Relaxed structures: amorphous Si0.7Sc0.3O1.59N0.18 on GaN

The learned potential PET-MAD made the insulator by melting and quenching. DFT then relaxed each cell, the stacks only partly.

A cell of the glass alone (N6O65Sc12Si28), relaxed in r2SCAN:
111
Lattice="11.7154 -0.0536 -0.3795 -0.0536 11.9603 0.1062 -0.3795 0.1062 11.558" pbc="T T T"
Sc 9.124 3.802 -0.242
O 10.861 4.89 -0.181
O 9.084 8.032 0.058
O 9.961 2.066 0.172
Sc 6.069 5.32 0.153
O 2.698 4.308 0.435
O 11.605 11.908 0.393
Si 11.254 1.43 0.822
Sc 0.524 10.205 0.925
O 2.654 10.47 0.876
O 0.871 2.447 1.116
O 7.261 3.726 1.076
O 5.417 7.232 1.072
Si 1.993 3.497 1.624
O 5.129 9.8 1.719
O 11.389 9.005 1.925
Sc 9.193 7.929 1.983
O 8.669 5.996 2.067
Si 5.939 8.457 2.135
Si 3.79 10.6 2.085
O 4.256 0.202 2.163
N 5.247 4.932 2.208
O 7.475 8.759 2.316
O 10.932 1.234 2.432
O 3.106 2.562 2.406
Si 6.367 3.753 2.415
Si 4.648 6.447 2.424
O 3.035 6.605 2.392
O 9.827 3.635 2.739
O 1.417 4.522 2.741
Si 4.258 1.606 2.944
O 5.761 2.293 2.963
Si 8.884 4.892 3.171
Si 1.897 5.949 3.373
O 0.592 6.917 3.429
O 5.281 7.614 3.403
Si 10.343 2.287 3.476
O 3.241 9.944 3.461
O 7.476 4.067 3.67
Si -0.014 8.379 3.772
O 10.232 8.297 4.076
O 1.486 11.713 4.079
O 9.01 1.658 4.326
O 3.914 1.325 4.534
O 9.442 5.628 4.466
Si 2.154 10.353 4.59
N 11.501 2.503 4.668
O 1.032 9.189 4.714
O 2.552 5.75 4.822
Sc 1.441 1.369 5.039
Sc 7.164 2.656 5.242
O 9.76 11.136 5.326
Si 9.17 0.562 5.599
N 5.287 3.39 5.744
Si 3.997 2.371 5.811
O 2.531 3.021 5.838
Si 10.202 5.454 5.862
Sc 9.721 9.212 5.965
O 2.843 10.486 6.094
O 7.615 0.707 6.171
Si 10.951 2.741 6.222
O 0.067 5.64 6.225
O 9.831 3.907 6.293
Sc 1.87 4.943 6.412
O 1.29 0.397 6.804
N 10.122 1.378 6.838
O 9.488 6.513 6.838
O 8.153 9.656 6.947
O 4.075 1.353 7.105
O 7.352 3.612 7.055
Si 5.801 4.105 7.194
Si 2.11 11.12 7.392
O 5.542 5.668 7.474
O 0.517 3.159 7.559
N 10.854 8.501 7.718
Sc 7.401 11.078 7.854
O 2.947 5.535 8.084
Si 10.101 7.105 8.245
Si 10.416 0.52 8.31
O 4.556 7.889 8.274
O 1.504 9.892 8.304
O 10.938 11.012 8.282
Si 4.365 6.297 8.443
Sc 8.466 2.574 8.464
O 5.085 3.409 8.498
Si 3.632 1.252 8.641
O 5.813 10.278 8.614
O 8.88 0.427 8.836
O 2.953 11.692 8.778
Si -0.025 9.669 8.949
O 11.151 6.094 8.971
Si 0.808 2.655 9.073
O 8.798 7.333 9.142
O 2.452 2.331 9.159
N 9.679 3.744 9.285
Si 5.304 8.927 9.319
O -0.11 1.406 9.48
O 4.821 1.259 9.73
Si 5.558 2.729 9.935
Si 10.893 4.738 9.856
O 7.141 2.724 10.016
O 0.709 3.993 9.975
O 4.433 5.912 10.042
O 6.507 8.175 10.097
Sc 2.987 4.444 10.222
O 4.091 9.303 10.352
Sc 2.522 10.246 10.359
Si 7.891 7.373 10.466
O 0.463 9.63 10.536
O 7.445 5.843 10.86
O 4.718 3.56 11.018

A cell of the glass alone (N6O65Sc12Si28), relaxed in r2SCAN:
111
Lattice="12.0531 0.5657 -0.3583 0.5657 11.501 -0.1538 -0.3583 -0.1538 11.5574" pbc="T T T"
O 10.805 4.235 -0.244
Sc 3.145 11.269 -0.066
O 8.578 5.66 -0.047
O 11.163 1.56 0.167
O 4.535 6.067 0.343
O 1.9 4.3 0.552
O 8.23 2.534 0.853
O 3.401 9.342 0.944
Sc 0.682 6.323 0.965
O 4.923 11.508 0.988
Sc 10.081 3.139 1.13
O 0.758 8.338 1.289
O 3.332 2.273 1.408
O 1.875 11.476 1.449
Si 11.9 1.064 1.516
Si 8.229 5.576 1.57
Si 2.612 3.654 1.846
Si 2.237 8.565 1.761
Si 4.136 6.196 1.861
O 2.697 6.961 1.902
O 7.7 7.059 1.929
Si 4.453 1.309 2.136
O 5.81 2.213 2.146
Si 7.301 2.853 2.088
O 6.981 4.5 2.111
O 12.019 6.079 2.12
N 9.564 4.852 2.283
O 11.434 11.723 2.272
O 11.844 2.497 2.429
O 3.819 4.645 2.41
Sc 4.54 10.163 2.586
O 6.162 9.157 2.821
N 5.262 6.629 2.985
Si 6.627 7.633 3.024
Si 10.818 5.603 3.063
O 1.854 3.38 3.245
O 2.458 9.271 3.252
O 8.086 2.432 3.469
N 4.104 0.608 3.624
Si 11.085 11.36 3.821
Sc 5.438 4.801 3.85
Si 0.592 2.731 3.988
O 11.944 9.99 4.014
O 9.479 11.503 3.988
O 11.619 4.461 4.112
O 10.442 6.659 4.187
O 7.37 7.312 4.436
Si 7.999 1.287 4.621
Si 1.504 9.348 4.606
O 6.463 0.923 4.799
Si 4.885 0.724 5.118
O 11.119 0.881 5.113
O 1.07 1.855 5.265
O 2.006 10.73 5.299
O 6.684 4.404 5.403
O 1.842 8.027 5.408
O 4.391 5.459 5.623
Sc 11.347 5.982 5.737
O 5.334 10.856 5.812
Si 0.588 0.484 6.029
Si 7.585 7.645 5.99
O 8.544 1.746 6.088
O 4.354 1.935 6.122
O 11.592 7.943 6.303
O 7.189 9.15 6.258
Si 5.816 5.301 6.42
O 1.276 5.745 6.5
O 9.143 7.491 6.45
O 9.996 10.14 6.607
O 10.553 4.48 6.936
O 6.653 6.617 6.852
Si 1.3 7.478 6.855
Si 10.24 8.614 6.953
Si 6.299 10.271 7.015
Sc 8.876 3.261 7.428
Sc 3.015 5.18 7.373
Sc 9.25 11.734 7.426
O 7.357 11.355 7.586
O 0.705 0.498 7.654
Si 3.778 1.98 7.655
O 2.745 7.199 7.716
O 0.953 8.928 7.69
O 5.175 4.656 7.779
O 2.629 3.123 7.856
O 3.225 0.513 8.065
O 5.363 9.556 8.092
Si 11.018 4.877 8.447
O 11.776 6.315 8.43
O 9.694 1.816 8.487
O 7.319 3.406 8.52
O 10.26 8.449 8.582
O 4.923 2.293 8.779
Sc 3.938 8.498 8.756
Si 1.856 0.166 8.865
Si 5.818 3.633 8.927
O 9.552 5.022 9.163
Si 0.904 9.387 9.243
O 11.938 11.158 9.23
O -0.076 3.18 9.427
Si 11.292 7.566 9.462
N 2.505 10.069 9.481
O 3.006 4.974 9.638
Sc 11.299 1.63 9.721
O 4.75 6.996 9.654
Sc 1.826 3.261 10.026
O 0.556 7.964 10.061
N 1.554 1.163 10.222
O 5.495 4.422 10.296
Si 4.355 5.614 10.332
Si 9.692 5.411 10.793
N 10.75 6.763 10.834

A cell of the glass alone (N6O65Sc12Si28), relaxed in r2SCAN:
111
Lattice="11.7939 0.0131 0.1641 0.0131 11.7467 0.2641 0.1641 0.2641 11.5147" pbc="T T T"
O 1.963 7.049 0.269
Si 0.562 11.091 0.373
Si 7.893 6.21 0.476
O 2.271 4.582 0.647
Sc 2.954 9.044 0.611
O 11.632 0.724 0.797
Si 10.247 1.542 0.771
O 8.69 4.802 0.881
O 2.052 10.944 0.974
Si 10.273 4.461 1.145
Si 5.154 5.344 1.088
O 8.824 7.428 1.059
O 11.611 9.742 1.128
O 9.06 0.552 1.246
N 4.902 3.715 1.435
O 6.569 6.086 1.436
Si 5.425 11.373 1.441
Si 2.389 5.988 1.458
O 10.377 2.912 1.628
O 4.326 10.188 1.728
O 6.908 10.761 1.669
O 5.354 1.119 1.827
O 3.957 6.282 1.821
O 1.89 8.676 2.346
Si 0.291 8.991 2.33
Si 8.316 11.141 2.345
O 9.185 9.781 2.402
Si 9.244 8.147 2.479
Si 5.368 2.62 2.599
O 10.447 5.191 2.639
O 1.28 5.971 2.655
N 10.953 7.776 2.825
Sc 2.707 10.568 3.166
Si 11.55 6.23 3.298
O 0.384 10.127 3.52
N 6.761 3.196 3.606
O 8.222 7.657 3.614
O 2.31 0.562 3.685
Sc 8.526 4.306 3.699
O 8.002 11.779 3.803
O 10.838 0.485 4.003
N 4.5 2.254 4.124
O 4.534 11.161 4.098
O 9.721 2.969 4.271
Si 3.698 0.792 4.478
O 11.537 5.929 4.887
Si 11.323 10.815 4.87
Si 10.317 1.681 4.978
Si 5.948 2.558 4.971
Si 7.823 0.271 5.108
O 8.954 5.636 5.297
O 10.057 9.866 5.273
Sc 7.505 7.301 5.398
O 2.743 9.576 5.412
O 6.552 1.141 5.547
O 9.096 0.971 5.812
O 6.338 5.82 5.763
Sc 4.598 10.271 5.857
O 3.842 0.333 6.027
O 11.538 1.915 5.981
Si 10.409 5.591 6.015
O 0.467 10.848 6.015
O 7.66 10.565 6.088
O 5.896 8.555 6.332
O 5.916 3.368 6.468
Si 9.019 9.722 6.507
Si 1.578 9.778 6.516
O 10.564 4.166 6.719
O 8.618 8.192 6.839
O 0.819 8.367 6.811
Si 5.582 4.993 6.861
O 1.336 3.614 6.977
O 4.042 5.257 6.965
Si 11.663 3.046 7.119
O 10.668 6.63 7.237
Sc 2.328 5 7.798
Si 5.795 8.671 7.945
O 9.536 10.371 7.875
Si 11.797 7.47 8.038
O 4.578 9.787 8.021
O 2.069 10.332 7.962
Sc 6.644 2.755 8.415
O 6.289 4.917 8.421
O 11.185 2.444 8.541
O 1.053 6.455 8.608
O 6.423 0.686 8.723
O 8.498 2.733 8.735
O 5.509 7.283 8.707
O 7.064 9.32 8.717
Si 3.342 10.41 8.949
O 10.951 8.343 9.116
Sc 8.785 8.16 9.198
Sc 8.013 11.069 9.213
O 9.637 0.437 9.341
Si 9.838 2.043 9.322
O 3.777 11.929 9.33
O 2.562 4.457 9.639
Sc 10.825 10.409 9.584
Si 5.096 0.829 9.699
Si 6.176 6.129 9.691
O 5.02 2.46 9.798
O 3.238 9.477 10.22
N 7.704 6.665 10.314
O 9.053 9.752 10.333
O 0.552 11.218 10.304
Sc 1.349 5.765 10.609
O 10.032 2.46 10.861
N 5.133 5.582 10.88
Sc 3.947 3.887 11.017
O 5.499 11.847 11.33
O 11.407 5.282 11.547

A cell of the glass alone (N6O65Sc12Si28), relaxed in r2SCAN:
111
Lattice="12.0364 -0.408 -0.185 -0.408 11.1408 -0.2274 -0.185 -0.2274 11.5792" pbc="T T T"
O 3.527 3.962 -0.115
Si 10.583 6.138 -0.046
O 8.203 3.624 0.301
Si 6.685 8.857 0.253
O 5.529 9.937 0.44
Si 8.168 1.992 0.601
O 9.307 6.941 0.613
Sc 0.312 9.263 0.648
O 10.347 9.305 0.68
O 9.669 1.431 0.842
Sc 11.614 1.5 0.797
O 6.242 7.383 0.79
O 0.876 0.287 1.007
O 11.153 5.026 1.009
O 1.781 5.615 1.191
O 7.963 9.223 1.235
Si 2.466 0.54 1.265
Si 3.176 4.797 1.262
O 4.521 5.71 1.264
N 2.835 10.199 1.265
Si 9.306 8.31 1.477
O 7.205 1.623 1.837
Si 0.45 5.051 2.015
Si 5.233 6.982 1.98
N 0.615 3.35 2.125
O 2.772 1.587 2.437
O 4.216 8.142 2.394
O 0.426 8.876 2.521
O 3.155 4.05 2.712
Si 3.63 9.639 2.663
Si 2.007 2.913 2.985
O 9.396 7.816 3
O 6.016 6.448 3.275
O 4.781 10.585 3.384
Sc 6.337 1.158 3.47
O 0.443 5.827 3.451
Si 0.946 9.677 3.794
O 1.032 0.132 3.937
O 8.86 5.072 3.935
O 2.579 9.499 3.935
O 5.683 2.861 4.138
Si 9.178 6.638 4.118
O 1.638 2.602 4.532
Si 6.38 6.626 4.83
O 10.612 6.602 4.901
Si -0.133 5.969 4.956
O 7.885 7.201 4.986
Si 0.863 1.285 5.066
O 0.256 9.218 5.172
O 11.313 0.929 5.327
O 11.415 4.161 5.343
O 6.754 0.615 5.505
Si 5.552 3.627 5.503
O 5.31 7.628 5.528
Sc 9.488 4.059 5.584
O 6.212 5.151 5.576
Sc 4.823 10.43 5.617
O 8.769 2.26 5.903
O 0.961 6.79 5.889
O 4.052 3.732 6.082
Si 0.599 8.27 6.408
O 4.021 0.613 6.557
Si 7.471 1.645 6.578
N 1.329 0.953 6.678
O 6.445 2.984 6.753
Si 11.671 0.666 6.927
Si 5.331 7.883 7.194
O 5.376 9.487 7.22
O 8.815 5.157 7.276
O 11.343 7.787 7.255
O 1.717 9.058 7.292
O 10.704 10.367 7.261
O 2.179 4.826 7.434
Si 2.794 1.03 7.473
Si 3.511 3.951 7.587
Sc 6.857 5.048 7.827
O 6.506 6.943 7.764
O 3.928 7.366 7.822
O 11.352 1.872 7.887
O 7.559 0.946 8.031
O 11.627 4.989 8.101
Si 10.954 9.092 8.202
O 3.04 2.494 8.257
Sc 10.07 6.197 8.405
O 4.678 4.498 8.571
Si 1.177 5.333 8.606
Si 1.768 9.742 8.777
O 2.616 0.171 8.859
O 9.789 8.369 9.049
O 1.73 6.755 9.11
Sc 11.097 3.129 9.329
Si 3.214 7.423 9.284
O 0.22 9.763 9.369
Si 8.371 1.151 9.453
N 9.039 2.697 9.463
O 9.409 -0.069 9.685
O 1.207 4.188 9.736
N 2.889 9.018 9.782
O 6.99 4.675 9.863
N 9.737 5.094 10.198
O 4.119 6.62 10.34
Sc 2.028 2.476 10.358
Si 8.424 3.974 10.384
O 7.118 8.64 10.362
Sc 8.861 9.475 10.503
Sc 4.98 4.96 10.567
O 7.359 1.081 10.785
O 0.104 2.234 10.828
Sc 3.799 10.317 11.066
O 11.56 6.96 11.15
O 2.957 0.87 11.45

A cell of the glass alone (N6O65Sc12Si28), relaxed in r2SCAN:
111
Lattice="11.7342 -0.0488 0.0756 -0.0488 11.6753 0.0386 0.0756 0.0386 11.8293" pbc="T T T"
N 0.844 4.8 0.124
O 6.206 11.646 0.094
O 10.809 2.524 0.236
Si 7.735 11.112 0.253
O 5.379 2.471 0.406
O 0.617 0.344 0.542
O 3.804 4.631 0.541
Sc 8.978 3.424 0.765
Si 0.555 10.371 0.835
O 3.702 0.66 1.045
O 3.261 8.213 1.094
Sc 10.382 0.67 1.158
Si 2.271 4.665 1.206
O 10.649 10.222 1.201
Sc 7.809 7.894 1.262
O 9.753 7.383 1.415
Sc 4.545 6.625 1.491
O 6 8.93 1.458
Sc 10.92 5.759 1.639
O 6.734 6.254 1.683
O 8.577 1.806 1.854
O 7.994 10.859 1.853
Sc 4.308 3.087 2.139
O 2.347 3.302 2.058
O 2.515 5.986 2.111
O 0.9 9.386 2.117
Si 3.292 0.126 2.531
O 7.462 3.891 2.517
O 10.242 4.043 2.524
Sc 10.67 8.628 2.659
O 1.746 0.041 2.848
O 0.111 7.046 2.762
Sc 1.975 7.834 2.846
Si 5.185 9.32 2.795
O 3.929 10.374 2.771
O 5.068 4.786 2.881
Si 6.63 5.248 2.973
N 11.204 1.507 3.084
O 8.389 8.626 3.15
Si 7.788 2.377 3.159
Si 7.805 10.139 3.281
O 4.794 7.838 3.386
O 3.82 1.382 3.485
O 6.455 1.648 3.633
Si 10.426 2.856 3.696
Si 0.636 0.732 3.85
N 6.248 10.054 3.961
O 8.908 2.561 4.29
O 7.075 6.016 4.29
O 8.788 10.894 4.343
O 2.19 8.286 4.748
O 11.588 11.112 4.721
Sc 6.454 7.81 4.859
Sc 5.92 0.274 5.019
O 1.621 1.399 4.995
O 10.952 8.615 4.996
Si 3.217 1.622 5.078
O 11.155 3.326 5.064
O 10.821 5.861 5.19
O 3.51 3.166 5.445
O 4.162 0.596 5.849
Si 11.552 4.588 5.934
O 1.417 4.709 5.859
Si 11.355 10.048 5.863
Si 8.469 10.737 5.936
Si 10.974 7.254 5.951
O 7.41 0.117 6.296
Si 1.805 8.355 6.286
O 7.84 9.166 6.313
O 5.429 7.462 6.382
Si 2.79 4.177 6.512
O 0.978 9.765 6.61
O 3.735 5.456 6.709
O 0.633 7.268 6.669
N 9.933 10.321 6.804
O 9.783 7.485 7.035
Si 4.215 6.903 7.245
O 3.024 8.021 7.282
Si 9.096 8.895 7.377
O 10.989 4.633 7.45
O 2.483 3.334 7.867
O 4.701 6.661 8.771
O 8.736 8.927 8.94
Si 10.788 4.968 9.002
O 9.225 5.373 9.257
Si 2.737 3.547 9.478
O 4.335 3.526 9.72
O 2.318 5.144 9.703
O 11.676 6.165 9.672
O 6.27 8.51 9.696
O 11.218 3.67 9.844
Si 4.974 7.585 10.055
Si 7.78 8.582 10.174
O 3.787 8.622 10.354
O 4.185 0.72 10.457
N 1.767 2.531 10.51
Si 1.225 5.944 10.567
Si 8.623 5.566 10.746
O 8.146 7.145 10.915
Sc 2.299 0.507 11.04
Sc 5.389 4.354 11.046
Si 0.345 3.282 11.096
O 7.515 4.439 11.122
O 1.654 7.34 11.193
O 5.243 6.552 11.275
O 7.965 9.594 11.435
N 1.756 10.068 11.442
O 9.012 0.408 11.511
Si 2.629 8.638 11.492
Si 5.059 0.992 11.749
O 9.756 5.228 11.856

A cell of the glass alone (N6O65Sc12Si28), relaxed in r2SCAN:
111
Lattice="11.5603 0.0223 -0.1487 0.0223 11.3317 0.1733 -0.1487 0.1733 11.9253" pbc="T T T"
Sc 1.046 1.519 0.169
O 10.046 8.692 0.544
Sc 3.336 10.03 0.58
O 9.303 2.057 0.704
Si 8.699 7.872 0.766
O 6.278 5.807 1.126
O 2.427 0.426 1.159
O 7.452 8.841 1.227
O 4.173 3.071 1.302
O 3.361 7.087 1.283
O 11.277 0.589 1.414
Sc 4.293 5.289 1.49
O 1.268 2.953 1.562
O 0.756 6.549 1.56
O 1.761 9.079 1.74
O 8.701 6.634 1.876
Si 10.022 1.46 2.043
Si 2.04 7.511 2.096
Sc 11.53 4.227 2.182
Si 7.243 6.14 2.447
Sc 3.078 1.917 2.603
O 10.413 2.812 2.805
Si 7.089 8.962 2.829
Sc 0.973 10.682 2.803
O 9.147 0.436 2.95
O 6.553 7.46 3.186
O 6.019 10.042 3.334
O 4.316 0.674 3.437
O 4.309 5.094 3.364
O 7.167 5.044 3.573
O 8.507 9.226 3.551
O 1.497 1.008 3.674
O 11.064 10.032 3.7
N 2.185 7.225 3.776
O 3.534 9.491 3.893
Si 9.531 10.398 3.961
N 0.309 4.97 4.2
Si 4.752 10.595 4.225
Sc 5.564 5.533 4.723
Si 3.32 8.093 4.73
O 2.752 2.849 4.839
Si 1.3 6.169 4.807
Si 1.508 1.775 5.084
O 4.718 7.478 5.301
O 0.15 2.554 5.449
Si 11.249 4.141 5.378
O 9.644 4.22 5.394
O 9.233 10.595 5.563
O 2.447 5.435 5.717
O 8.732 1.756 5.797
O 0.404 7.165 5.76
O 4.9 10.5 5.838
Si 3.139 3.997 6.039
O 7.184 3.938 6.112
O 1.688 0.629 6.196
Si 8.646 3.305 6.214
O 2.599 8.417 6.197
N 4.727 4.341 6.337
Si 9.193 0.387 6.504
O 0.341 9.716 6.601
Si 1.048 8.269 6.731
O 5.742 1.804 6.863
Si 5.903 3.37 7.01
O 0.154 4.626 7.03
O 10.742 0.627 7.115
Sc 4.896 8.83 7.079
O 2.342 3.261 7.27
Si 0.653 11.142 7.269
Sc 5.02 0.202 7.668
O 9.04 3.286 7.842
O 8.451 0.185 7.931
N 6.437 9.626 7.982
Si 1.124 3.909 8.125
O 0.901 7.8 8.269
O 3.606 9.743 8.335
O 6.475 3.662 8.572
O 1.251 11.067 8.728
O 3.599 0.805 8.891
Sc 10.357 1.676 9.032
O 0.261 2.887 9.015
Si 7.416 10.496 8.997
Si 8.022 3.701 9.079
O 1.911 4.926 9.158
O 10.18 6.99 9.31
Si 2.773 10.795 9.271
Si 11.448 8.036 9.369
O 6.258 0.258 9.488
O 10.91 9.509 9.53
N 8.228 5.121 9.89
O 8.496 2.433 10.082
O 8.31 10.09 10.259
Si 9.315 6.239 10.454
Si 2.579 4.586 10.585
O 10.95 0.856 10.66
O 2.469 10.297 10.777
O 0.716 7.598 10.875
O 2.496 2.947 11.013
N 4.261 4.707 11.023
Si 5.78 0.466 11.059
O 4.897 1.828 11.077
Sc 10.058 10.292 11.073
Sc 6.476 5.287 11.165
O 8.23 7.171 11.306
O 10.525 5.742 11.548
Si 4.092 3.068 11.617
Si 7.896 2.293 11.656
O 1.631 5.296 11.695
O 7.159 0.876 11.829
O 6.939 3.56 11.854
Si 0.457 6.391 11.88
O 5.023 10.624 11.962
